Relaxed point defects in MgMo3S4 (P-1)

Each is one defect in a periodic cell, named by the atoms that it adds and removes. Nearby atoms may have rearranged, and its site needn't be the most stable one. Unless it was free, the lattice is the bulk crystal's, which may come from another functional.

One S vacancy (Mg8Mo24S31), relaxed in r2SCAN+rVV10:
63
Lattice="5.5918 6.0457 6.5277 -5.9813 -7.3874 6.7483 13.6326 1.4891 -13.3459" pbc="T T T"
Mo 10.121 -0.516 -9.408
S 12.251 -0.356 -8.147
S 9.054 -1.59 -7.403
Mg 10.255 0.809 -6.728
S 11.238 3.172 -5.945
S 8.053 1.878 -5.245
Mo 15.711 4.243 -5.193
Mo 9.873 -2.429 -5.051
S 16.915 6.461 -4.832
S 11.096 -0.25 -4.721
S 13.681 5.199 -4.284
Mo 10.159 2.089 -3.961
Mo 11.312 4.392 -3.777
Mo 5.562 -2.311 -3.67
Mg 6.931 0.264 -3.494
Mo 14.545 3.231 -3.06
Mo 8.733 -3.431 -2.959
Mo 3.319 -1.245 -2.753
Mo 9.886 -1.178 -2.781
S 6.41 -4.249 -2.46
S 12.179 2.433 -2.548
S 8.927 1.138 -2.024
S 3.183 -5.551 -1.903
Mo 10.141 3.378 -1.654
Mo 4.378 -3.331 -1.543
S 5.434 -1.097 -1.477
S 12.037 -1.003 -1.49
S 2.244 -2.322 -0.78
S 8.846 -2.244 -0.786
Mg 3.498 0.096 -0.068
Mg 10.002 0.115 -0.077
S 4.387 2.45 0.722
S 11.06 2.512 0.691
S 7.87 1.259 1.396
S 1.189 1.228 1.453
Mo 8.918 3.514 1.46
Mo 3.111 -3.216 1.572
S 10.12 5.704 1.813
S 4.287 -0.995 1.938
S 6.871 4.455 2.37
S 1.071 -2.276 2.467
Mo 3.299 1.369 2.707
Mo 9.981 1.428 2.669
Mo 4.476 3.661 2.897
Mo -1.28 -3.094 3.009
Mg -0.067 -0.299 3.271
Mg 6.527 -0.241 3.275
Mo 7.742 2.498 3.59
Mo 1.934 -4.24 3.694
Mo 3.086 -1.929 3.887
S 5.347 1.699 4.1
S -0.41 -5.116 4.189
S 2.112 0.418 4.66
S -3.65 -6.311 4.789
Mo 3.314 2.64 5.024
Mo -2.441 -4.105 5.136
S 5.2 -1.754 5.163
S 2.02 -3.013 5.864
Mg 3.104 -0.628 6.617
S 4.204 1.737 7.365
S 1.018 0.505 8.087
Mo 3.141 0.658 9.351
Mg -0.287 -1.014 10.003
